Trigonal Sc2CuAl3 from first principles

This crystal was derived from Sc2ZnAl3 (R-3m; itself a constructed crystal) by replacing Zn by Cu.

We optimised the atoms and lattice with plane-wave r2SCAN in our DFT code, keeping the symmetry. For comparison we relaxed it with PBEsol (our DFT code).

Computing times, on virtual CPUs of a shared AMD EPYC server
Method | k-points | One run
r2SCAN (our DFT code) | 9×9×9 | 50 s on 1 CPU
PBEsol (our DFT code) | 9×9×9 | 35 s on 1 CPU
rSCAN (GPAW) | 9×9×9 | not given
HSE06 (our DFT code) | 7×7×7 | 39 s on 4 CPUs
HSE03+SOC (our DFT code) | 7×7×7 | 1.9 min on 12 CPUs
One run is the wall time to compute the 6-atom cell from scratch, at fixed geometry with those k-points, plus any analysis of its bands, orbitals and charges, which differs between methods.

The plasma energy is the unscreened one, from the bands' slopes on the Fermi surface, which was sampled on a fine grid of its own, and not on the k-mesh. It is not the plasmon's energy, which is shifted by transitions between bands. Among metals that have been measured, Drude fits to optical data mostly come within 10% of such values for simple and noble metals. They are up to about 40% lower for transition metals and their compounds, and lower still for strongly correlated ones. The mean over directions is a root mean square. The resistivity is only the part that phonons cause in a perfect, ordered crystal, by the Boltzmann equation with harmonic phonons and no thermal expansion. In tests, half of 74 compounds measured 1.1 to 2 times r2SCAN's value, or 1.2 to 2.1 times PBEsol's, in part from their defects. A quarter measured more, carbides often several times as much, and a few about a third less than was computed. The mean over directions is the inverse of the mean conductivity, and is near a polycrystal's value.

data_Sc2CuAl3
_symmetry_space_group_name_H-M 'R-3m'
_symmetry_Int_Tables_number 166
_cell_length_a 5.326
_cell_length_b 5.326
_cell_length_c 12.489
_cell_angle_alpha 90
_cell_angle_beta 90
_cell_angle_gamma 120
loop_
_atom_site_label
_atom_site_fract_x
_atom_site_fract_y
_atom_site_fract_z
Al1 0 0.5 0.5
Sc1 0 0 0.3755
Cu1 0 0 0

Method | Formation energy (eV/atom) | Volume per atom (Å³) | Resistivity from phonons at 300 K (mean over directions), in μΩ cm | Drude plasma energy (mean over directions), in eV
r2SCAN | −0.533 | 17.04 | 15.7 | 4.79
PBEsol | −0.491 | 16.80 | 17.6 | 4.60

It has no band gap in r2SCAN, and the states at the Fermi level are mainly Sc d and Al p. It has none in HSE06 or HSE03+SOC either.

At 0 K, r2SCAN finds no imaginary vibration in a supercell of 48 atoms.